Relaxed structures from a DFT study of As on N's site at the threading edge (a-type) dislocation in GaN (P63mc)

They can include metastable forms and reference structures, such as a clean host or a free molecule. Learned potentials proposed many of the starting structures, and made any amorphous part.

The defect in the dipole's cell (AsGa340N339, charge +1, net moment 1 μB), relaxed in r2SCAN:
680
Lattice="27.1054 0 -0.0001 1.511 27.6512 -0.0001 0 0 10.3674" pbc="T T T"
Ga 2.559 1.937 -0.001
Ga 9.422 1.948 -0.001
Ga 4.125 4.728 0.004
Ga 7.862 4.745 0.004
Ga 17.973 9.807 0
Ga 21.074 9.773 0
Ga 14.91 9.943 -0.001
Ga 24.166 9.851 0.001
Ga 27.195 10.045 0.001
Ga 11.895 10.13 0.001
Ga 19.519 12.543 0.001
Ga 22.58 12.565 0.002
Ga 16.496 12.691 0
Ga 25.589 12.763 0
Ga 13.5 12.892 -0.001
Ga 1.445 13.055 -0.001
Ga 10.527 13.123 0
Ga 4.451 13.269 0
Ga 7.517 13.29 0
Ga 21.038 15.257 0
Ga 18.051 15.419 0.001
Ga 24.02 15.464 0.001
Ga 15.074 15.656 0
Ga 26.985 15.76 0
Ga 12.078 15.858 0.001
Ga 2.897 15.971 0.002
Ga 9.047 16.014 0.002
Ga 5.97 16.055 0.001
Ga 19.645 18.092 0.003
Ga 22.418 18.11 0.003
Ga 16.722 18.406 0.002
Ga 25.338 18.468 0.003
Ga 13.693 18.598 0.003
Ga 1.278 18.677 0.004
Ga 10.62 18.744 0.002
Ga 4.381 18.793 0.002
Ga 7.507 18.814 0.001
Ga 15.552 21.28 0
Ga 26.522 21.328 0
Ga 9.113 21.54 -0.001
Ga 5.896 21.556 -0.001
Ga 15.926 26.668 0.003
Ga 26.153 26.674 0.003
Ga 2.451 26.847 0
Ga 12.544 26.842 0
N 17.976 9.815 1.944
N 21.078 9.779 1.944
N 24.173 9.858 1.944
N 14.903 9.953 1.946
N 11.873 10.142 1.945
N 27.215 10.053 1.943
N 3.038 10.373 1.926
N 8.941 10.417 1.926
N 5.989 10.649 1.904
N 19.526 12.559 1.936
N 22.574 12.58 1.936
N 16.502 12.702 1.941
N 25.583 12.772 1.939
N 13.505 12.908 1.944
N 1.439 13.06 1.937
N 10.531 13.132 1.938
N 4.439 13.291 1.93
N 7.527 13.313 1.931
N 21.037 15.29 1.921
N 18.046 15.424 1.933
N 24.023 15.468 1.932
N 15.076 15.668 1.943
N 26.982 15.766 1.94
N 12.084 15.873 1.943
N 2.889 15.984 1.939
N 9.057 16.028 1.94
N 5.971 16.066 1.94
N 19.574 18.104 1.916
N 22.486 18.122 1.915
N 16.671 18.402 1.938
N 25.386 18.459 1.937
N 13.673 18.61 1.945
N 1.296 18.685 1.944
N 4.389 18.798 1.945
N 7.51 18.819 1.945
N 10.617 18.753 1.945
N 18.509 21.074 1.929
N 23.545 21.097 1.929
N 19.521 1.543 1.962
N 16.172 1.611 1.96
N 22.877 1.598 1.96
N 26.261 1.735 1.963
N 12.807 1.754 1.963
N 2.565 1.915 1.966
N 9.416 1.93 1.967
N 5.994 2.092 1.974
N 17.878 4.284 1.957
N 21.168 4.271 1.957
N 24.482 4.346 1.958
N 14.577 4.381 1.959
N 0.736 4.499 1.963
N 11.236 4.539 1.964
N 4.171 4.709 1.974
N 7.815 4.728 1.975
N 19.524 7.012 1.951
N 22.737 7.033 1.952
N 16.319 7.076 1.953
N 25.962 7.148 1.953
N 13.113 7.215 1.955
N 2.1 7.36 1.954
N 9.884 7.412 1.955
N 5.212 7.793 1.951
N 6.781 7.804 1.951
N 15.455 21.287 1.951
N 26.615 21.33 1.951
N 12.297 21.446 1.951
N 2.696 21.482 1.951
N 9.108 21.537 1.952
N 5.904 21.551 1.952
As 21.028 23.432 2.002
N 17.394 23.888 1.959
N 24.674 23.905 1.959
N 14.087 24.071 1.956
N 28.003 24.09 1.956
N 4.214 24.228 1.958
N 10.79 24.216 1.958
N 7.506 24.272 1.958
N 19.319 26.514 1.966
N 22.745 26.514 1.966
N 15.921 26.648 1.965
N 26.16 26.648 1.965
N 2.455 26.822 1.962
N 12.541 26.822 1.963
N 5.834 26.973 1.965
N 9.175 26.973 1.965
Ga 19.894 19.924 2.503
Ga 22.163 19.942 2.502
Ga 17.827 0.715 2.586
Ga 21.215 0.714 2.586
Ga 14.459 0.837 2.591
Ga 24.597 0.835 2.591
Ga 0.895 1.006 2.593
Ga 11.077 1.009 2.593
Ga 4.31 1.173 2.591
Ga 7.678 1.174 2.591
Ga 19.52 3.392 2.589
Ga 22.839 3.439 2.59
Ga 16.208 3.454 2.59
Ga 12.876 3.593 2.591
Ga 26.19 3.571 2.592
Ga 2.484 3.751 2.597
Ga 9.497 3.769 2.597
Ga 5.995 3.965 2.6
Ga 17.907 6.127 2.59
Ga 21.136 6.112 2.59
Ga 14.682 6.222 2.59
Ga 24.377 6.183 2.59
Ga 0.53 6.332 2.59
Ga 11.448 6.377 2.59
Ga 3.814 6.524 2.595
Ga 8.179 6.546 2.596
Ga 19.519 8.849 2.593
Ga 16.401 8.917 2.594
Ga 22.65 8.87 2.593
Ga 25.758 8.982 2.595
Ga 13.322 9.057 2.595
Ga 1.7 9.186 2.598
Ga 10.292 9.245 2.598
Ga 4.61 9.556 2.591
Ga 7.38 9.574 2.591
Ga 17.979 11.646 2.593
Ga 21.057 11.606 2.593
Ga 24.132 11.688 2.593
Ga 14.944 11.795 2.593
Ga 27.153 11.894 2.593
Ga 11.944 11.993 2.593
Ga 3.009 12.196 2.593
Ga 8.973 12.242 2.593
Ga 5.989 12.41 2.593
Ga 19.511 14.372 2.591
Ga 22.575 14.393 2.591
Ga 16.497 14.532 2.592
Ga 25.585 14.601 2.591
Ga 13.517 14.754 2.592
Ga 1.445 14.889 2.592
Ga 10.527 14.965 2.592
Ga 4.45 15.096 2.594
Ga 7.508 15.119 2.594
Ga 21.036 17.08 2.579
Ga 18.052 17.238 2.59
Ga 24.019 17.28 2.59
Ga 15.11 17.508 2.593
Ga 26.958 17.596 2.593
Ga 12.104 17.71 2.592
Ga 2.872 17.806 2.593
Ga 5.956 17.887 2.593
Ga 9.049 17.852 2.593
Ga 16.917 20.209 2.589
Ga 25.147 20.259 2.589
Ga 13.827 20.441 2.588
Ga 1.147 20.507 2.589
Ga 4.319 20.624 2.589
Ga 7.504 20.647 2.589
Ga 10.679 20.583 2.589
Ga 15.675 23.116 2.584
Ga 26.402 23.153 2.585
Ga 2.592 23.311 2.588
Ga 12.401 23.278 2.587
Ga 5.872 23.384 2.589
Ga 9.135 23.371 2.589
Ga 17.576 25.728 2.586
Ga 21.031 25.713 2.635
Ga 24.495 25.741 2.587
Ga 14.187 25.903 2.59
Ga 27.903 25.92 2.59
Ga 4.175 26.066 2.59
Ga 7.505 26.113 2.59
Ga 10.828 26.055 2.59
Ga 18.844 22.816 2.693
Ga 23.218 22.839 2.692
N 17.911 6.13 4.544
N 21.13 6.117 4.543
N 14.704 6.221 4.543
N 24.354 6.187 4.543
N 0.457 6.326 4.541
N 11.524 6.366 4.541
N 3.584 6.495 4.527
N 8.414 6.515 4.528
N 19.516 8.844 4.537
N 16.402 8.906 4.537
N 22.645 8.864 4.536
N 13.337 9.041 4.537
N 25.745 8.97 4.535
N 1.668 9.166 4.534
N 10.327 9.22 4.535
N 4.546 9.542 4.504
N 7.447 9.559 4.505
N 17.968 11.631 4.532
N 21.057 11.595 4.532
N 24.142 11.673 4.531
N 14.937 11.78 4.535
N 27.161 11.879 4.533
N 11.939 11.972 4.536
N 3.008 12.188 4.524
N 8.976 12.231 4.525
N 5.99 12.375 4.512
N 19.5 14.348 4.522
N 22.589 14.37 4.522
N 16.492 14.523 4.53
N 25.592 14.594 4.529
N 13.512 14.738 4.536
N 1.45 14.881 4.531
N 10.519 14.952 4.533
N 4.456 15.079 4.528
N 7.5 15.101 4.528
N 21.038 17.015 4.497
N 18.081 17.244 4.52
N 23.993 17.287 4.519
N 15.136 17.505 4.538
N 26.933 17.598 4.536
N 12.111 17.7 4.538
N 2.864 17.799 4.536
N 9.046 17.843 4.537
N 5.951 17.88 4.536
N 20.24 19.865 4.535
N 21.82 19.877 4.534
N 17.099 20.232 4.546
N 24.968 20.286 4.545
N 13.884 20.441 4.547
N 28.197 20.511 4.546
N 4.302 20.628 4.544
N 10.693 20.583 4.545
N 7.502 20.65 4.544
N 5.867 23.398 4.55
N 9.138 23.384 4.55
N 17.836 0.714 4.554
N 21.206 0.715 4.554
N 14.461 0.859 4.555
N 24.595 0.862 4.554
N 0.894 1.035 4.557
N 11.078 1.033 4.557
N 4.315 1.208 4.562
N 7.672 1.207 4.562
N 19.519 3.402 4.551
N 16.212 3.464 4.551
N 22.835 3.453 4.551
N 12.882 3.608 4.552
N 26.183 3.591 4.552
N 2.476 3.772 4.561
N 9.506 3.785 4.561
N 5.995 4.03 4.576
N 19.097 22.921 4.636
N 22.968 22.943 4.635
N 15.736 23.123 4.554
N 26.342 23.165 4.554
N 2.575 23.327 4.551
N 12.418 23.289 4.552
N 21.032 25.628 4.611
N 17.582 25.745 4.554
N 24.489 25.761 4.553
N 14.192 25.922 4.555
N 27.897 25.943 4.555
N 4.176 26.093 4.555
N 7.505 26.135 4.554
N 10.826 26.079 4.556
Ga 4.864 7.741 5.112
Ga 7.131 7.758 5.113
Ga 16.179 1.625 5.182
Ga 19.52 1.559 5.179
Ga 22.87 1.615 5.182
Ga 12.812 1.775 5.182
Ga 26.255 1.761 5.183
Ga 2.559 1.937 5.183
Ga 9.422 1.948 5.183
Ga 5.995 2.119 5.182
Ga 17.88 4.296 5.179
Ga 21.163 4.284 5.179
Ga 14.587 4.391 5.179
Ga 24.47 4.36 5.18
Ga 0.714 4.51 5.179
Ga 11.259 4.545 5.178
Ga 4.126 4.728 5.188
Ga 7.862 4.745 5.188
Ga 19.522 7.015 5.18
Ga 22.721 7.037 5.18
Ga 16.332 7.077 5.18
Ga 25.914 7.149 5.179
Ga 13.163 7.212 5.178
Ga 1.948 7.352 5.182
Ga 10.04 7.401 5.182
Ga 17.973 9.807 5.184
Ga 21.074 9.773 5.184
Ga 14.91 9.943 5.183
Ga 24.166 9.851 5.185
Ga 27.195 10.045 5.185
Ga 11.895 10.13 5.185
Ga 3.01 10.378 5.182
Ga 8.973 10.42 5.182
Ga 5.99 10.59 5.172
Ga 19.519 12.542 5.185
Ga 22.58 12.564 5.185
Ga 16.496 12.691 5.184
Ga 25.589 12.763 5.184
Ga 13.5 12.892 5.184
Ga 1.445 13.054 5.183
Ga 10.527 13.123 5.184
Ga 4.451 13.269 5.184
Ga 7.517 13.29 5.184
Ga 21.038 15.254 5.184
Ga 18.051 15.418 5.184
Ga 24.02 15.463 5.184
Ga 15.074 15.655 5.185
Ga 26.985 15.759 5.185
Ga 12.078 15.858 5.185
Ga 2.898 15.971 5.186
Ga 9.047 16.014 5.186
Ga 5.97 16.055 5.185
Ga 19.645 18.093 5.179
Ga 22.417 18.111 5.18
Ga 16.718 18.401 5.192
Ga 25.342 18.463 5.193
Ga 13.691 18.597 5.187
Ga 1.28 18.676 5.188
Ga 10.619 18.743 5.186
Ga 4.382 18.793 5.186
Ga 7.507 18.814 5.186
Ga 18.807 21.084 5.201
Ga 23.251 21.108 5.2
Ga 15.548 21.28 5.183
Ga 26.526 21.328 5.183
Ga 12.324 21.444 5.184
Ga 2.668 21.486 5.184
Ga 9.113 21.54 5.183
Ga 5.896 21.556 5.183
Ga 21.032 23.717 5.167
Ga 17.457 23.911 5.208
Ga 24.614 23.931 5.209
Ga 14.113 24.08 5.185
Ga 27.978 24.105 5.186
Ga 4.208 24.245 5.183
Ga 10.795 24.228 5.183
Ga 7.506 24.285 5.183
Ga 19.316 26.514 5.186
Ga 22.749 26.517 5.186
Ga 15.923 26.671 5.183
Ga 26.157 26.676 5.183
Ga 2.453 26.848 5.184
Ga 12.543 26.843 5.183
Ga 5.837 26.995 5.182
Ga 9.172 26.993 5.182
N 19.521 1.531 7.144
N 16.183 1.596 7.147
N 22.866 1.583 7.147
N 26.258 1.733 7.147
N 12.809 1.752 7.147
N 17.88 4.28 7.141
N 21.166 4.266 7.141
N 24.478 4.34 7.143
N 14.58 4.376 7.143
N 0.735 4.498 7.147
N 11.237 4.538 7.148
N 19.524 7.01 7.135
N 22.736 7.032 7.136
N 16.32 7.075 7.136
N 25.96 7.146 7.137
N 13.115 7.214 7.139
N 2.1 7.36 7.138
N 9.885 7.412 7.139
N 5.211 7.793 7.135
N 6.781 7.804 7.135
N 17.976 9.815 7.128
N 21.078 9.779 7.127
N 24.172 9.858 7.128
N 14.904 9.954 7.13
N 11.874 10.143 7.129
N 27.214 10.053 7.127
N 3.037 10.374 7.11
N 8.941 10.417 7.11
N 5.988 10.65 7.088
N 19.526 12.559 7.12
N 22.574 12.581 7.12
N 16.503 12.703 7.125
N 25.583 12.774 7.123
N 13.507 12.911 7.128
N 1.438 13.063 7.121
N 10.532 13.133 7.122
N 4.439 13.292 7.114
N 7.527 13.313 7.114
N 21.037 15.289 7.105
N 18.048 15.428 7.117
N 24.022 15.471 7.116
N 15.08 15.677 7.128
N 26.977 15.776 7.125
N 12.086 15.875 7.127
N 2.888 15.986 7.123
N 9.058 16.029 7.124
N 5.971 16.067 7.124
N 19.577 18.107 7.096
N 22.482 18.125 7.096
N 16.686 18.428 7.128
N 25.37 18.486 7.127
N 13.679 18.615 7.129
N 1.29 18.69 7.127
N 4.386 18.799 7.129
N 7.51 18.819 7.129
N 10.62 18.754 7.129
N 18.579 21.117 7.119
N 23.474 21.139 7.118
N 15.477 21.294 7.133
N 26.593 21.337 7.133
N 12.306 21.446 7.135
N 2.687 21.482 7.135
N 9.11 21.537 7.136
N 5.901 21.551 7.136
N 21.031 23.643 7.149
N 14.112 24.066 7.145
N 27.979 24.085 7.145
N 4.208 24.226 7.143
N 10.797 24.214 7.143
N 7.506 24.271 7.143
N 19.323 26.474 7.146
N 22.742 26.474 7.146
N 15.924 26.645 7.148
N 26.156 26.645 7.148
N 2.452 26.819 7.146
N 12.544 26.82 7.147
N 5.834 26.972 7.149
N 9.176 26.972 7.149
N 2.564 1.914 7.15
N 9.417 1.929 7.151
N 5.994 2.091 7.158
N 4.17 4.709 7.158
N 7.815 4.728 7.159
N 17.457 23.897 7.155
N 24.612 23.913 7.155
Ga 19.897 19.914 7.711
Ga 22.16 19.931 7.71
Ga 19.089 22.906 7.717
Ga 22.974 22.926 7.717
Ga 21.031 25.584 7.706
Ga 17.842 0.684 7.774
Ga 21.2 0.684 7.774
Ga 14.463 0.834 7.775
Ga 24.594 0.831 7.775
Ga 0.893 1.004 7.777
Ga 11.079 1.007 7.776
Ga 4.309 1.172 7.775
Ga 7.678 1.173 7.775
Ga 16.213 3.444 7.773
Ga 19.52 3.383 7.772
Ga 22.834 3.429 7.773
Ga 12.878 3.591 7.775
Ga 26.188 3.569 7.775
Ga 2.483 3.75 7.781
Ga 9.498 3.768 7.781
Ga 5.995 3.964 7.783
Ga 17.908 6.124 7.774
Ga 21.135 6.109 7.774
Ga 14.684 6.219 7.774
Ga 24.375 6.179 7.774
Ga 0.529 6.332 7.774
Ga 11.449 6.377 7.774
Ga 3.814 6.524 7.779
Ga 8.179 6.546 7.78
Ga 19.519 8.848 7.776
Ga 16.401 8.916 7.777
Ga 22.65 8.868 7.777
Ga 25.758 8.981 7.779
Ga 13.323 9.057 7.779
Ga 1.699 9.186 7.782
Ga 10.292 9.245 7.782
Ga 4.61 9.557 7.775
Ga 7.38 9.575 7.774
Ga 17.979 11.646 7.777
Ga 21.057 11.606 7.776
Ga 24.132 11.689 7.777
Ga 14.945 11.796 7.777
Ga 27.152 11.895 7.776
Ga 11.945 11.995 7.776
Ga 3.008 12.198 7.777
Ga 8.974 12.242 7.777
Ga 5.989 12.411 7.777
Ga 19.51 14.372 7.775
Ga 22.575 14.394 7.775
Ga 16.498 14.535 7.775
Ga 25.583 14.604 7.775
Ga 13.521 14.759 7.775
Ga 1.441 14.894 7.776
Ga 10.528 14.966 7.776
Ga 4.448 15.098 7.778
Ga 7.508 15.12 7.778
Ga 21.036 17.078 7.762
Ga 18.054 17.242 7.773
Ga 24.017 17.285 7.773
Ga 15.12 17.521 7.776
Ga 26.947 17.61 7.777
Ga 12.109 17.713 7.776
Ga 2.867 17.809 7.777
Ga 5.954 17.888 7.776
Ga 9.05 17.853 7.776
Ga 16.957 20.248 7.777
Ga 25.106 20.3 7.777
Ga 13.843 20.446 7.77
Ga 1.132 20.512 7.772
Ga 4.314 20.625 7.773
Ga 7.504 20.648 7.773
Ga 10.684 20.584 7.772
Ga 15.723 23.116 7.774
Ga 26.355 23.154 7.774
Ga 2.579 23.311 7.771
Ga 12.415 23.277 7.771
Ga 5.869 23.383 7.772
Ga 9.138 23.371 7.772
Ga 17.578 25.729 7.78
Ga 24.493 25.742 7.78
Ga 14.192 25.9 7.774
Ga 27.898 25.917 7.774
Ga 4.173 26.065 7.774
Ga 7.505 26.112 7.773
Ga 10.83 26.054 7.774
N 17.841 0.706 9.739
N 21.201 0.707 9.739
N 14.463 0.856 9.738
N 24.593 0.858 9.738
N 0.893 1.035 9.74
N 11.078 1.033 9.74
N 4.315 1.208 9.745
N 7.673 1.207 9.745
N 19.519 3.401 9.733
N 22.833 3.45 9.733
N 16.213 3.461 9.734
N 12.883 3.607 9.736
N 26.182 3.59 9.736
N 2.475 3.771 9.745
N 9.506 3.785 9.745
N 17.911 6.13 9.727
N 21.13 6.117 9.727
N 14.705 6.22 9.726
N 24.354 6.186 9.726
N 0.456 6.325 9.724
N 11.525 6.365 9.725
N 3.584 6.495 9.711
N 8.414 6.514 9.711
N 19.516 8.844 9.72
N 16.402 8.906 9.72
N 22.645 8.864 9.72
N 13.338 9.041 9.72
N 25.745 8.97 9.719
N 1.668 9.165 9.717
N 10.327 9.22 9.719
N 4.546 9.542 9.688
N 7.447 9.56 9.688
N 17.968 11.631 9.716
N 21.057 11.595 9.715
N 24.141 11.673 9.715
N 14.937 11.78 9.718
N 27.16 11.879 9.717
N 11.939 11.973 9.719
N 3.008 12.188 9.707
N 8.976 12.231 9.708
N 5.99 12.375 9.696
N 19.5 14.349 9.706
N 22.588 14.371 9.706
N 16.493 14.524 9.714
N 25.592 14.594 9.713
N 13.512 14.739 9.719
N 1.449 14.882 9.714
N 10.52 14.952 9.716
N 4.455 15.08 9.711
N 7.5 15.101 9.712
N 21.038 17.018 9.679
N 18.083 17.244 9.702
N 23.991 17.288 9.701
N 15.139 17.507 9.72
N 26.93 17.601 9.718
N 12.113 17.7 9.722
N 2.863 17.8 9.719
N 9.047 17.843 9.72
N 5.951 17.881 9.719
N 20.242 19.868 9.74
N 21.818 19.88 9.74
N 17.111 20.242 9.729
N 24.956 20.296 9.729
N 13.888 20.442 9.73
N 28.193 20.513 9.729
N 4.301 20.629 9.727
N 10.695 20.584 9.728
N 7.502 20.65 9.727
N 19.139 22.927 9.661
N 22.927 22.948 9.661
N 15.749 23.123 9.739
N 26.33 23.165 9.738
N 2.571 23.327 9.734
N 12.421 23.289 9.734
N 5.867 23.398 9.733
N 9.139 23.384 9.733
N 21.032 25.617 9.67
N 17.591 25.744 9.749
N 24.48 25.761 9.748
N 14.196 25.922 9.739
N 27.894 25.943 9.739
N 4.175 26.093 9.739
N 7.505 26.135 9.738
N 10.827 26.078 9.739
N 5.995 4.03 9.759
Ga 21.031 23.693 10.064
Ga 4.864 7.741 10.295
Ga 7.131 7.758 10.296
Ga 16.181 1.621 10.363
Ga 19.52 1.559 10.363
Ga 22.867 1.611 10.363
Ga 12.813 1.773 10.366
Ga 26.254 1.759 10.366
Ga 5.995 2.119 10.365
Ga 17.88 4.296 10.363
Ga 21.163 4.284 10.363
Ga 14.588 4.39 10.362
Ga 24.469 4.359 10.362
Ga 0.713 4.51 10.362
Ga 11.26 4.545 10.362
Ga 19.522 7.015 10.364
Ga 22.721 7.037 10.363
Ga 16.332 7.077 10.363
Ga 25.914 7.148 10.363
Ga 13.163 7.211 10.362
Ga 1.947 7.352 10.366
Ga 10.041 7.401 10.366
Ga 3.01 10.379 10.366
Ga 8.973 10.42 10.366
Ga 5.99 10.59 10.356
Ga 18.82 21.124 10.363
Ga 23.239 21.148 10.363
Ga 12.326 21.444 10.366
Ga 2.666 21.486 10.366
Ga 17.492 23.895 10.351
Ga 24.578 23.915 10.351
Ga 14.118 24.08 10.364
Ga 27.973 24.104 10.364
Ga 4.207 24.244 10.365
Ga 10.797 24.228 10.365
Ga 7.506 24.285 10.366
Ga 19.342 26.498 10.357
Ga 22.722 26.501 10.357
Ga 5.837 26.995 10.366
Ga 9.172 26.993 10.366
